Relaxed structures from a DFT study of an adatom of Y on free-standing monolayer 2H-MoTe2

They can include metastable forms and reference structures, such as a clean host or a free molecule. Learned potentials proposed many of the starting structures, and made any amorphous part.

A slab (Mo36Te72Y, charge +2, net moment 1 μB), relaxed in r2SCAN+rVV10:
109
Lattice="21.2375 0 0 -10.6187 18.3922 0 0 0 20" pbc="T T F"
Te 3.548 2.047 7.226
Te 7.08 2.049 7.208
Te 10.62 2.048 7.193
Te 14.16 2.05 7.209
Te 17.694 2.047 7.231
Te -1.778 5.098 7.222
Te 1.779 5.098 7.221
Te 5.317 5.105 7.207
Te 8.853 5.11 7.191
Te 12.387 5.11 7.192
Te 15.923 5.105 7.209
Te -3.544 8.171 7.196
Te 0 8.16 7.206
Te 3.546 8.171 7.193
Te 7.086 8.171 7.192
Te 10.621 8.171 7.191
Te 14.155 8.172 7.194
Te -5.314 11.238 7.195
Te -1.772 11.237 7.194
Te 1.773 11.237 7.192
Te 5.316 11.237 7.192
Te 8.857 11.236 7.207
Te 12.384 11.237 7.208
Te -7.091 14.305 7.223
Te -3.551 14.311 7.206
Te 0 14.308 7.193
Te 3.552 14.311 7.204
Te 7.093 14.303 7.219
Te 10.621 14.294 7.219
Te -5.313 17.38 7.219
Te -1.771 17.375 7.196
Te 1.771 17.376 7.195
Te 5.313 17.381 7.217
Te 0.001 2.037 7.29
Te -8.861 17.377 7.292
Te 8.859 17.375 7.29
Mo 3.569 0.028 9.043
Mo 7.088 0.005 9.005
Mo 10.619 0.006 8.992
Mo 14.151 0.004 9.005
Mo 17.666 0.023 9.045
Mo 1.81 3.076 9.045
Mo 5.317 3.069 9.019
Mo 8.855 3.071 8.995
Mo 12.384 3.071 8.995
Mo 15.922 3.069 9.021
Mo 19.433 3.079 9.049
Mo 0 6.114 9.013
Mo 3.552 6.137 9.004
Mo 7.089 6.132 8.994
Mo 10.62 6.131 8.991
Mo 14.151 6.132 8.996
Mo 17.688 6.137 9.006
Mo -1.774 9.192 8.993
Mo 1.776 9.192 8.991
Mo 5.316 9.194 8.99
Mo 8.854 9.188 8.994
Mo 12.385 9.188 8.995
Mo 15.924 9.194 8.992
Mo 7.079 12.247 9.002
Mo 14.159 12.249 9.005
Mo -3.545 12.258 8.993
Mo 0.001 12.261 8.987
Mo 3.547 12.257 8.99
Mo 10.62 12.258 9.02
Mo -5.32 15.335 9.014
Mo -1.769 15.331 8.992
Mo 1.77 15.331 8.991
Mo 5.322 15.336 9.011
Mo 8.87 15.284 9.042
Mo 12.368 15.288 9.044
Mo -0.001 0.004 9.106
Te 7.104 2.05 10.801
Te 10.619 2.046 10.792
Te 14.134 2.049 10.802
Te 0.005 2.139 10.817
Te 3.581 2.063 10.843
Te 17.659 2.062 10.843
Te 5.329 5.126 10.801
Te 8.857 5.113 10.792
Te 12.382 5.113 10.793
Te 15.91 5.126 10.803
Te -1.791 5.153 10.819
Te 1.795 5.151 10.815
Te -3.546 8.188 10.795
Te 0.002 8.182 10.79
Te 3.548 8.187 10.793
Te 7.083 8.173 10.79
Te 10.619 8.166 10.793
Te 14.156 8.173 10.792
Te -5.302 11.229 10.795
Te -1.767 11.24 10.785
Te 1.77 11.24 10.784
Te 5.303 11.227 10.793
Te 8.844 11.216 10.8
Te 12.395 11.216 10.802
Te -7.058 14.268 10.814
Te -3.532 14.3 10.791
Te 0.001 14.302 10.786
Te 3.534 14.299 10.788
Te 7.058 14.264 10.81
Te 10.619 14.263 10.848
Te -8.776 17.329 10.825
Te 8.772 17.32 10.818
Te -5.265 17.369 10.818
Te -1.756 17.369 10.793
Te 1.756 17.369 10.793
Te 5.263 17.366 10.819
Y 10.615 18.359 12.809

A slab (Mo36Te72Y, net moment 3 μB), relaxed in r2SCAN+rVV10:
109
Lattice="21.2375 0 0 -10.6187 18.3922 0 0 0 20" pbc="T T F"
Te 10.621 2.046 7.149
Te 8.851 5.111 7.148
Te 12.391 5.111 7.146
Te 7.082 8.175 7.149
Te 10.62 8.178 7.146
Te 5.308 11.24 7.149
Te 1.771 17.37 7.149
Te -0.001 2.031 7.217
Te 3.542 2.044 7.158
Te 7.076 2.045 7.158
Te 14.165 2.045 7.158
Te 17.695 2.045 7.155
Te -1.771 5.107 7.164
Te 1.77 5.108 7.162
Te 5.309 5.104 7.158
Te 15.931 5.106 7.159
Te -3.538 8.175 7.151
Te 0.001 8.167 7.159
Te 3.54 8.173 7.152
Te 14.159 8.177 7.151
Te -5.307 11.242 7.151
Te -1.769 11.239 7.152
Te 1.769 11.238 7.15
Te 8.852 11.246 7.157
Te 12.387 11.248 7.158
Te -7.078 14.309 7.165
Te -3.543 14.309 7.158
Te 0 14.305 7.15
Te 3.543 14.308 7.157
Te 7.08 14.306 7.162
Te 10.619 14.303 7.155
Te -8.858 17.376 7.216
Te -5.307 17.372 7.162
Te -1.768 17.371 7.151
Te 5.31 17.371 7.161
Te 8.86 17.376 7.218
Mo 10.622 0.002 8.944
Mo 8.853 3.07 8.944
Mo 12.389 3.071 8.944
Mo 7.084 6.132 8.944
Mo 10.622 6.134 8.941
Mo 14.155 6.132 8.945
Mo -5.307 9.199 8.945
Mo -1.77 9.196 8.948
Mo 1.771 9.197 8.947
Mo 5.312 9.196 8.944
Mo 8.852 9.195 8.944
Mo 12.386 9.198 8.945
Mo -3.537 12.261 8.948
Mo 0.002 12.262 8.945
Mo 3.537 12.259 8.946
Mo 7.073 12.256 8.949
Mo -1.766 15.328 8.947
Mo 1.766 15.328 8.946
Mo 3.533 18.39 8.95
Mo 3.571 0.024 8.969
Mo 7.089 0 8.951
Mo 17.668 0.029 8.969
Mo 1.807 3.079 8.968
Mo 5.307 3.063 8.958
Mo 15.935 3.063 8.959
Mo 19.426 3.073 8.971
Mo -3.542 6.139 8.951
Mo 0.001 6.129 8.961
Mo 3.542 6.136 8.951
Mo -7.072 12.258 8.951
Mo 10.619 12.269 8.958
Mo -5.305 15.33 8.961
Mo 5.309 15.327 8.959
Mo 8.859 15.286 8.97
Mo 12.376 15.288 8.97
Mo -10.618 18.39 9.027
Te 7.09 2.047 10.744
Te 10.622 2.047 10.737
Te 14.151 2.046 10.743
Te 5.317 5.115 10.743
Te 8.854 5.113 10.738
Te 12.387 5.113 10.739
Te 15.922 5.116 10.744
Te -3.542 8.181 10.744
Te 0.001 8.18 10.745
Te 3.544 8.18 10.742
Te 7.083 8.175 10.737
Te 10.62 8.174 10.739
Te 14.157 8.177 10.737
Te -5.304 11.236 10.744
Te -1.767 11.24 10.741
Te 1.768 11.239 10.742
Te 5.304 11.234 10.742
Te 8.846 11.234 10.743
Te 12.392 11.235 10.744
Te -3.53 14.303 10.746
Te 0.001 14.303 10.742
Te 3.532 14.301 10.743
Te -1.76 17.371 10.742
Te 1.764 17.37 10.743
Te -0.001 2.102 10.782
Te 3.553 2.051 10.778
Te 17.683 2.05 10.784
Te -1.783 5.131 10.757
Te 1.783 5.131 10.758
Te -7.064 14.286 10.756
Te 7.064 14.282 10.756
Te 10.618 14.289 10.784
Te -8.796 17.34 10.784
Te 8.795 17.339 10.778
Te -5.28 17.372 10.758
Te 5.282 17.369 10.756
Y 21.235 0 12.854

A slab (Mo36Te72Y, net moment 3 μB), relaxed in r2SCAN+rVV10:
109
Lattice="21.2375 0 0 -10.6187 18.3922 0 0 0 20" pbc="T T F"
Te 10.618 2.046 7.176
Te 14.164 2.046 7.185
Te 17.699 2.048 7.187
Te 3.549 2.084 7.161
Te 7.073 2.056 7.189
Te -1.77 5.093 7.201
Te 1.773 5.105 7.201
Te 5.313 5.118 7.187
Te 8.85 5.114 7.176
Te 12.389 5.111 7.175
Te 15.928 5.106 7.185
Te -3.539 8.17 7.178
Te 0 8.163 7.186
Te 3.538 8.175 7.178
Te 7.075 8.175 7.176
Te 10.616 8.174 7.175
Te 14.155 8.177 7.181
Te -5.311 11.24 7.179
Te -1.768 11.234 7.182
Te 1.771 11.234 7.178
Te 5.305 11.235 7.177
Te 8.841 11.229 7.19
Te 12.374 11.243 7.192
Te -7.08 14.311 7.216
Te -3.528 14.299 7.171
Te 0.005 14.301 7.177
Te 3.544 14.304 7.183
Te 7.076 14.298 7.196
Te 10.578 14.272 7.159
Te -5.301 17.372 7.201
Te -1.769 17.368 7.182
Te 1.772 17.37 7.175
Te 5.317 17.372 7.191
Te 0.011 2.014 7.255
Te -8.818 17.35 7.293
Te 8.876 17.371 7.256
Mo 7.096 0.013 8.979
Mo 10.625 0.001 8.969
Mo 14.154 0 8.975
Mo 17.679 0.036 8.995
Mo 3.618 0.126 9.002
Mo 1.814 3.072 9.006
Mo 5.299 3.085 8.99
Mo 8.853 3.075 8.972
Mo 12.387 3.069 8.97
Mo 15.934 3.064 8.987
Mo 19.435 3.054 9.009
Mo -0.001 6.125 8.991
Mo 3.547 6.144 8.982
Mo 7.085 6.14 8.975
Mo 10.62 6.133 8.971
Mo 14.155 6.13 8.973
Mo 17.693 6.134 8.98
Mo -5.305 9.194 8.972
Mo -1.77 9.188 8.976
Mo 1.77 9.193 8.976
Mo 5.307 9.195 8.974
Mo 8.843 9.183 8.976
Mo 12.378 9.192 8.975
Mo 7.066 12.245 8.982
Mo 14.159 12.238 8.98
Mo -3.535 12.263 8.975
Mo 0.006 12.258 8.972
Mo 3.538 12.255 8.975
Mo 10.594 12.263 8.993
Mo 12.29 15.2 9.004
Mo -5.256 15.316 8.991
Mo -1.764 15.314 8.974
Mo 1.772 15.326 8.972
Mo 5.308 15.324 8.987
Mo 8.854 15.276 9.007
Mo -10.615 18.39 9.075
Te -8.733 17.308 10.742
Te 10.619 2.045 10.764
Te 14.147 2.045 10.769
Te 0.009 2.104 10.809
Te 3.568 2.094 10.846
Te 7.09 2.056 10.771
Te 17.675 2.05 10.815
Te -1.785 5.126 10.783
Te 1.785 5.136 10.785
Te 5.322 5.13 10.777
Te 8.854 5.114 10.768
Te 12.386 5.11 10.766
Te 15.919 5.116 10.773
Te -3.543 8.179 10.773
Te -0.001 8.178 10.775
Te 3.541 8.184 10.775
Te 7.075 8.174 10.773
Te 10.616 8.169 10.771
Te 14.156 8.176 10.764
Te -5.304 11.232 10.771
Te -1.766 11.236 10.766
Te 1.768 11.237 10.77
Te 5.298 11.23 10.775
Te 8.833 11.216 10.776
Te 12.383 11.229 10.773
Te -7.061 14.279 10.764
Te -3.513 14.291 10.788
Te 0.007 14.3 10.768
Te 3.531 14.299 10.771
Te 7.052 14.275 10.785
Te 8.788 17.33 10.812
Te -5.264 17.372 10.779
Te -1.758 17.368 10.764
Te 1.765 17.369 10.767
Te 5.285 17.371 10.777
Te 10.575 14.256 10.853
Y -10.557 18.319 12.841

A slab (Mo36Te72Y, net moment 1 μB), relaxed in r2SCAN+rVV10:
109
Lattice="21.2375 0 0 -10.6187 18.3922 0 0 0 20" pbc="T T F"
Te 10.616 2.046 7.191
Te 14.163 2.046 7.199
Te 17.702 2.046 7.208
Te 3.549 2.096 7.172
Te 7.07 2.059 7.207
Te -1.769 5.091 7.218
Te 1.772 5.101 7.225
Te 5.313 5.124 7.204
Te 8.848 5.115 7.191
Te 12.387 5.111 7.189
Te 15.928 5.106 7.2
Te -3.539 8.169 7.194
Te 0 8.161 7.203
Te 3.537 8.176 7.196
Te 7.073 8.177 7.193
Te 10.613 8.174 7.191
Te 14.154 8.178 7.196
Te -5.311 11.24 7.194
Te -1.768 11.232 7.198
Te 1.771 11.233 7.195
Te 5.304 11.236 7.194
Te 8.837 11.228 7.207
Te 12.369 11.243 7.21
Te -7.081 14.31 7.236
Te -3.523 14.295 7.181
Te 0.006 14.301 7.193
Te 3.546 14.303 7.2
Te 7.079 14.301 7.22
Te 10.569 14.265 7.164
Te -5.304 17.372 7.224
Te -1.769 17.368 7.196
Te 1.773 17.369 7.19
Te 5.318 17.371 7.206
Te 0.012 2.009 7.278
Te -8.808 17.343 7.322
Te 8.882 17.371 7.278
Mo 7.1 0.014 8.994
Mo 10.625 0 8.984
Mo 14.155 0 8.99
Mo 17.677 0.03 9.012
Mo 3.625 0.156 9.022
Mo 1.818 3.067 9.03
Mo 5.296 3.093 9.009
Mo 8.853 3.078 8.988
Mo 12.386 3.069 8.985
Mo 15.931 3.065 9.003
Mo 19.437 3.057 9.029
Mo -0.004 6.125 9.01
Mo 3.548 6.147 9.002
Mo 7.085 6.142 8.992
Mo 10.618 6.133 8.986
Mo 14.154 6.13 8.987
Mo 17.692 6.132 8.997
Mo -5.306 9.193 8.987
Mo -1.77 9.187 8.992
Mo 1.77 9.192 8.994
Mo 5.304 9.197 8.992
Mo 8.841 9.182 8.993
Mo 12.376 9.19 8.99
Mo 7.064 12.243 9.001
Mo 14.158 12.234 8.996
Mo -3.534 12.263 8.99
Mo 0.006 12.257 8.988
Mo 3.539 12.256 8.992
Mo 10.587 12.265 9.011
Mo 12.268 15.176 9.023
Mo -5.243 15.305 9.006
Mo -1.765 15.313 8.989
Mo 1.773 15.326 8.988
Mo 5.305 15.327 9.005
Mo 8.865 15.275 9.028
Mo -10.612 18.387 9.098
Te -8.711 17.292 10.727
Te 10.618 2.044 10.778
Te 14.145 2.045 10.784
Te 17.671 2.05 10.829
Te 0.003 2.103 10.833
Te 7.091 2.058 10.785
Te -1.788 5.128 10.803
Te 1.783 5.137 10.803
Te 5.325 5.136 10.796
Te 8.854 5.115 10.784
Te 12.385 5.11 10.781
Te 15.917 5.116 10.789
Te -3.544 8.178 10.788
Te -0.002 8.179 10.793
Te 3.54 8.186 10.794
Te 7.074 8.176 10.791
Te 10.615 8.167 10.787
Te 14.155 8.176 10.779
Te -5.304 11.231 10.786
Te -1.766 11.235 10.781
Te 1.767 11.237 10.787
Te 5.296 11.23 10.794
Te 8.83 11.213 10.795
Te 12.38 11.227 10.787
Te -7.059 14.274 10.778
Te -3.507 14.287 10.809
Te 0.007 14.301 10.782
Te 3.53 14.299 10.789
Te 7.052 14.277 10.801
Te 8.785 17.333 10.845
Te -5.261 17.37 10.79
Te -1.757 17.368 10.779
Te 1.765 17.37 10.782
Te 5.283 17.372 10.796
Te 3.575 2.108 10.877
Te 10.567 14.246 10.888
Y -10.522 18.287 12.836

A slab (Mo36Te72Y, net moment 3 μB), relaxed in r2SCAN+rVV10:
109
Lattice="21.2375 0 0 -10.6187 18.3922 0 0 0 20" pbc="T T F"
Te 3.541 2.034 7.249
Te 7.081 2.041 7.229
Te 10.616 2.041 7.228
Te 14.156 2.034 7.248
Te 1.762 5.115 7.249
Te 5.303 5.105 7.236
Te 8.849 5.109 7.222
Te 12.395 5.105 7.236
Te 15.935 5.116 7.247
Te -1.77 5.164 7.208
Te 3.538 8.178 7.229
Te 7.079 8.174 7.222
Te 10.619 8.174 7.222
Te 14.159 8.178 7.228
Te -5.305 11.242 7.231
Te -1.77 11.243 7.235
Te 1.765 11.242 7.232
Te 5.305 11.239 7.228
Te 8.849 11.247 7.236
Te 12.392 11.239 7.228
Te -3.537 14.303 7.235
Te -0.003 14.303 7.235
Te 7.069 14.308 7.248
Te 10.628 14.308 7.247
Te -8.801 17.343 7.208
Te 5.262 17.343 7.208
Te -5.302 17.368 7.25
Te -1.77 17.365 7.232
Te -0.019 2.032 7.332
Te 17.717 2.033 7.333
Te -3.541 8.181 7.251
Te 0.002 8.181 7.25
Te -7.074 14.3 7.251
Te 3.535 14.3 7.251
Te 1.763 17.369 7.251
Te 8.85 17.392 7.333
Mo 7.093 0.002 9.031
Mo 10.604 0.002 9.031
Mo 5.322 3.057 9.031
Mo 8.849 3.068 9.021
Mo 12.376 3.056 9.031
Mo 3.539 6.146 9.031
Mo 7.081 6.132 9.018
Mo 10.616 6.132 9.018
Mo 14.16 6.146 9.031
Mo -1.769 9.212 9.038
Mo 1.778 9.207 9.031
Mo 5.311 9.195 9.021
Mo 8.849 9.192 9.018
Mo 12.386 9.195 9.021
Mo 15.919 9.208 9.031
Mo 3.534 12.248 9.031
Mo 14.164 12.247 9.031
Mo -3.538 12.263 9.031
Mo -0.002 12.263 9.032
Mo 7.065 12.255 9.031
Mo 10.633 12.255 9.031
Mo -5.295 15.319 9.038
Mo -1.77 15.324 9.032
Mo 1.756 15.319 9.038
Mo 1.826 3.098 9.052
Mo 15.869 3.1 9.051
Mo -1.768 3.254 9.068
Mo -3.524 6.142 9.053
Mo -0.017 6.144 9.054
Mo -8.831 15.335 9.053
Mo 5.291 15.335 9.054
Mo 8.849 15.258 9.051
Mo -10.455 18.299 9.068
Mo 6.916 18.298 9.069
Mo -7.076 18.371 9.053
Mo 3.538 18.372 9.054
Te 3.579 2.041 10.841
Te 7.093 2.046 10.824
Te 10.605 2.046 10.825
Te 14.119 2.042 10.841
Te 0.039 2.066 10.778
Te 17.659 2.067 10.773
Te 1.787 5.144 10.841
Te 5.317 5.113 10.815
Te 8.849 5.113 10.813
Te 12.381 5.113 10.814
Te 15.909 5.144 10.842
Te -3.549 8.2 10.829
Te 0.009 8.201 10.831
Te 3.548 8.185 10.824
Te 7.082 8.172 10.813
Te 10.615 8.172 10.813
Te 14.149 8.185 10.824
Te -5.306 11.242 10.829
Te -1.77 11.25 10.832
Te 1.766 11.242 10.829
Te 5.305 11.227 10.825
Te 8.849 11.231 10.814
Te 12.393 11.227 10.824
Te -7.061 14.284 10.829
Te -3.531 14.3 10.832
Te -0.009 14.3 10.832
Te 3.521 14.284 10.83
Te 7.058 14.271 10.841
Te 10.64 14.271 10.841
Te 8.85 17.324 10.774
Te -5.282 17.364 10.83
Te -1.77 17.366 10.829
Te 1.743 17.365 10.83
Te -1.77 5.201 10.915
Te -8.769 17.324 10.914
Te 5.23 17.325 10.915
Y 19.463 1.02 12.792

A slab (Mo36Te72Y, net moment 5 μB), relaxed in r2SCAN+rVV10:
109
Lattice="21.2375 0 0 -10.6187 18.3922 0 0 0 20" pbc="T T F"
Te 3.627 1.987 7.236
Te 5.247 17.332 7.248
Te 7.114 2.029 7.289
Te 10.622 2.034 7.283
Te 14.149 2.031 7.314
Te 5.297 5.084 7.306
Te 8.849 5.106 7.277
Te 12.388 5.106 7.311
Te 15.918 5.12 7.321
Te -1.8 5.193 7.252
Te -3.551 8.182 7.35
Te -0.012 8.196 7.307
Te 3.529 8.169 7.282
Te 7.07 8.167 7.29
Te 10.612 8.176 7.286
Te 14.15 8.183 7.297
Te -5.31 11.246 7.303
Te -1.775 11.247 7.301
Te 1.763 11.235 7.307
Te 5.305 11.233 7.288
Te 8.847 11.249 7.305
Te 12.388 11.24 7.3
Te -7.079 14.302 7.326
Te -3.532 14.299 7.304
Te 0.002 14.299 7.298
Te 3.539 14.295 7.316
Te 7.073 14.312 7.32
Te 10.633 14.317 7.323
Te -8.781 17.35 7.261
Te -5.286 17.356 7.328
Te -1.757 17.354 7.289
Te 1.767 17.365 7.321
Te 17.702 2.031 7.434
Te 1.718 5.099 7.374
Te 8.858 17.42 7.441
Te -0.004 2.084 7.479
Mo 10.604 0.002 9.094
Mo 2.043 3.009 9.111
Mo 5.34 3.009 9.093
Mo 12.366 3.043 9.097
Mo 8.87 3.068 9.082
Mo 15.83 3.111 9.132
Mo 7.084 6.115 9.078
Mo 10.602 6.135 9.082
Mo 17.684 6.12 9.141
Mo -0.118 6.201 9.137
Mo 3.546 6.158 9.091
Mo 14.152 6.155 9.105
Mo -1.755 9.232 9.114
Mo 1.775 9.19 9.098
Mo 5.297 9.192 9.083
Mo 8.844 9.193 9.082
Mo 12.376 9.193 9.091
Mo 15.895 9.219 9.106
Mo 3.543 12.244 9.095
Mo 14.157 12.25 9.104
Mo -3.537 12.263 9.103
Mo -0.01 12.267 9.1
Mo 7.058 12.253 9.097
Mo 10.632 12.262 9.102
Mo -5.291 15.307 9.109
Mo -1.76 15.322 9.098
Mo 1.76 15.311 9.103
Mo 5.292 15.343 9.123
Mo 8.854 15.252 9.129
Mo -8.831 15.352 9.133
Mo -7.06 18.387 9.126
Mo -3.496 18.386 9.095
Mo 3.547 18.371 9.123
Mo -1.851 3.363 9.171
Mo -10.382 18.272 9.159
Mo 6.844 18.261 9.153
Te 0.094 2.149 10.759
Te 8.846 17.338 10.839
Te 7.126 2.038 10.886
Te 10.605 2.04 10.895
Te 14.094 2.036 10.917
Te 17.607 2.056 10.858
Te 1.765 5.13 10.853
Te 5.313 5.093 10.865
Te 8.845 5.109 10.88
Te 12.366 5.111 10.875
Te 15.881 5.149 10.93
Te -3.56 8.213 10.89
Te 0.005 8.227 10.925
Te 3.545 8.173 10.896
Te 7.072 8.162 10.868
Te 10.603 8.171 10.881
Te 14.134 8.191 10.902
Te -5.31 11.249 10.904
Te 1.767 11.237 10.886
Te 5.302 11.217 10.892
Te 8.843 11.228 10.879
Te 12.387 11.226 10.895
Te -1.772 11.26 10.91
Te -7.06 14.283 10.903
Te -3.523 14.299 10.902
Te -0.003 14.298 10.901
Te 3.522 14.274 10.895
Te 7.054 14.267 10.909
Te 10.644 14.274 10.918
Te -5.258 17.356 10.89
Te -1.756 17.358 10.9
Te 1.74 17.361 10.891
Te 3.669 2.002 10.982
Te -8.731 17.329 11.025
Te 5.198 17.303 11.02
Te -1.799 5.252 11.058
Y 19.559 1.109 12.764

A slab (Mo36Te72Y, charge +1, net moment 2 μB), relaxed in r2SCAN+rVV10:
109
Lattice="21.2375 0 0 -10.6187 18.3922 0 0 0 20" pbc="T T F"
Te 3.543 2.039 7.212
Te 7.076 2.046 7.204
Te 10.618 2.046 7.192
Te 14.158 2.045 7.202
Te 17.691 2.038 7.212
Te -1.775 5.112 7.195
Te 1.775 5.108 7.201
Te 5.31 5.101 7.199
Te 8.849 5.106 7.187
Te 12.387 5.106 7.188
Te 15.926 5.101 7.199
Te -3.542 8.173 7.184
Te 0 8.167 7.193
Te 3.541 8.172 7.185
Te 7.08 8.17 7.186
Te 10.618 8.169 7.182
Te 14.156 8.17 7.183
Te -5.31 11.238 7.182
Te -1.771 11.241 7.184
Te 1.771 11.241 7.186
Te 5.309 11.238 7.184
Te 8.851 11.237 7.191
Te 12.384 11.237 7.193
Te -7.082 14.304 7.2
Te -3.547 14.312 7.197
Te -0.001 14.309 7.189
Te 3.544 14.311 7.197
Te 7.08 14.305 7.205
Te 10.618 14.294 7.189
Te -5.31 17.377 7.207
Te -1.771 17.374 7.194
Te 1.769 17.374 7.196
Te 5.307 17.376 7.21
Te -0.002 2.039 7.262
Te -8.853 17.375 7.261
Te 8.852 17.375 7.254
Mo 3.568 0.014 9.031
Mo 7.085 0.001 8.999
Mo 10.616 0.004 8.99
Mo 14.15 0.004 9
Mo 17.673 0.01 9.031
Mo 1.802 3.083 9.018
Mo 5.308 3.064 9.007
Mo 8.852 3.069 8.99
Mo 12.385 3.067 8.99
Mo 15.924 3.061 9.007
Mo 19.431 3.09 9.013
Mo -3.543 6.138 8.99
Mo -0.001 6.125 8.996
Mo 3.544 6.138 8.991
Mo 7.083 6.129 8.985
Mo 10.617 6.13 8.982
Mo 14.154 6.131 8.985
Mo -1.774 9.198 8.98
Mo 1.773 9.197 8.981
Mo 5.31 9.194 8.981
Mo 8.852 9.19 8.981
Mo 12.386 9.188 8.981
Mo 15.925 9.195 8.979
Mo 7.076 12.249 8.987
Mo -7.075 12.252 8.986
Mo -3.543 12.258 8.982
Mo -0.001 12.263 8.981
Mo 3.542 12.26 8.984
Mo 10.616 12.261 8.996
Mo -5.316 15.334 9
Mo -1.769 15.33 8.988
Mo 1.767 15.328 8.989
Mo 5.309 15.333 9.003
Mo 8.867 15.292 9.007
Mo 12.372 15.285 9.007
Mo 10.612 18.389 9.062
Te 7.092 2.048 10.792
Te 10.617 2.047 10.786
Te 14.143 2.049 10.795
Te -0.006 2.121 10.806
Te 3.554 2.055 10.823
Te 17.682 2.055 10.818
Te -1.785 5.145 10.8
Te 1.784 5.143 10.8
Te 5.317 5.121 10.788
Te 8.852 5.113 10.783
Te 12.384 5.113 10.782
Te 15.919 5.121 10.786
Te -3.545 8.185 10.779
Te -0.001 8.184 10.776
Te 3.543 8.184 10.781
Te 7.08 8.174 10.777
Te 10.619 8.17 10.779
Te 14.156 8.174 10.777
Te -5.306 11.231 10.779
Te -1.77 11.241 10.776
Te 1.768 11.24 10.776
Te 5.305 11.231 10.781
Te 8.845 11.224 10.782
Te 12.391 11.224 10.779
Te -7.068 14.275 10.791
Te -3.536 14.299 10.781
Te -0.002 14.301 10.782
Te 3.532 14.298 10.785
Te 7.068 14.276 10.789
Te 10.618 14.275 10.816
Te -8.798 17.33 10.799
Te 8.794 17.33 10.808
Te -5.273 17.364 10.808
Te -1.761 17.368 10.789
Te 1.758 17.369 10.788
Te 5.272 17.365 10.808
Y 0 0.036 12.818

A slab (Mo36Te72Y, charge +1), relaxed in r2SCAN+rVV10:
109
Lattice="21.2375 0 0 -10.6187 18.3922 0 0 0 20" pbc="T T F"
Te 3.575 2.064 7.186
Te 8.859 5.115 7.241
Te 3.541 8.177 7.24
Te -1.767 17.371 7.24
Te 0.015 2.033 7.34
Te 7.08 2.052 7.257
Te 10.623 2.05 7.253
Te 14.17 2.054 7.272
Te 17.715 2.059 7.299
Te -1.773 5.105 7.281
Te 1.767 5.093 7.29
Te 5.317 5.105 7.257
Te 12.394 5.114 7.259
Te 15.929 5.109 7.277
Te -3.538 8.171 7.275
Te 0 8.168 7.265
Te 7.087 8.175 7.253
Te 10.625 8.177 7.259
Te 14.16 8.175 7.265
Te -5.312 11.243 7.275
Te -1.771 11.239 7.259
Te 1.772 11.239 7.254
Te 5.316 11.237 7.25
Te 8.864 11.245 7.272
Te 12.39 11.241 7.277
Te -7.084 14.304 7.282
Te -3.546 14.309 7.266
Te 0 14.307 7.254
Te 3.552 14.312 7.261
Te 7.088 14.298 7.264
Te 10.641 14.312 7.298
Te -8.851 17.389 7.34
Te -5.325 17.377 7.29
Te 1.771 17.378 7.25
Te 5.308 17.382 7.264
Te 8.865 17.38 7.355
Mo 7.107 0.009 9.045
Mo 10.615 0.001 9.044
Mo 8.854 3.082 9.044
Mo 7.096 6.127 9.044
Mo 3.561 6.151 9.045
Mo 1.78 9.193 9.049
Mo 5.308 9.194 9.044
Mo 0.001 12.263 9.049
Mo 3.548 12.26 9.046
Mo -1.768 15.338 9.049
Mo 1.772 15.335 9.046
Mo 14.151 0.002 9.059
Mo 17.646 0.02 9.095
Mo 3.537 0.136 9.057
Mo 1.886 2.996 9.057
Mo -1.775 3.096 9.112
Mo 5.284 3.051 9.059
Mo 12.389 3.071 9.055
Mo 15.933 3.073 9.084
Mo -0.027 6.135 9.074
Mo 10.619 6.131 9.051
Mo 14.155 6.135 9.064
Mo 17.695 6.129 9.078
Mo -1.763 9.202 9.062
Mo 8.854 9.194 9.055
Mo 12.391 9.191 9.064
Mo 15.925 9.195 9.065
Mo -3.531 12.265 9.062
Mo 7.077 12.254 9.059
Mo 10.628 12.262 9.084
Mo 14.155 12.26 9.078
Mo -8.826 15.307 9.112
Mo -5.32 15.302 9.075
Mo 5.326 15.337 9.062
Mo 8.841 15.272 9.094
Mo 0.02 0.012 9.162
Te 10.614 2.046 10.84
Te 7.091 2.051 10.839
Te 1.801 5.106 10.819
Te 5.321 5.116 10.839
Te 8.853 5.111 10.85
Te 3.547 8.178 10.85
Te 7.079 8.169 10.84
Te 1.774 11.242 10.841
Te 5.303 11.226 10.846
Te 0.004 14.308 10.841
Te 3.536 14.303 10.84
Te 8.756 17.316 10.829
Te -5.297 17.399 10.819
Te -1.763 17.375 10.85
Te 1.754 17.372 10.846
Te 14.143 2.047 10.858
Te 0.035 2.12 10.931
Te 3.575 2.064 10.942
Te 17.69 2.062 10.894
Te 12.381 5.111 10.853
Te 15.915 5.123 10.872
Te -1.779 5.151 10.895
Te -3.537 8.187 10.859
Te 0.012 8.187 10.857
Te 10.616 8.167 10.853
Te 14.158 8.174 10.862
Te -5.297 11.236 10.859
Te -1.76 11.246 10.855
Te 8.844 11.225 10.858
Te 12.394 11.222 10.872
Te -7.048 14.277 10.895
Te -3.523 14.309 10.857
Te 7.048 14.263 10.875
Te 10.631 14.29 10.894
Te -8.767 17.363 10.932
Te 5.257 17.364 10.876
Y 10.584 18.373 12.814
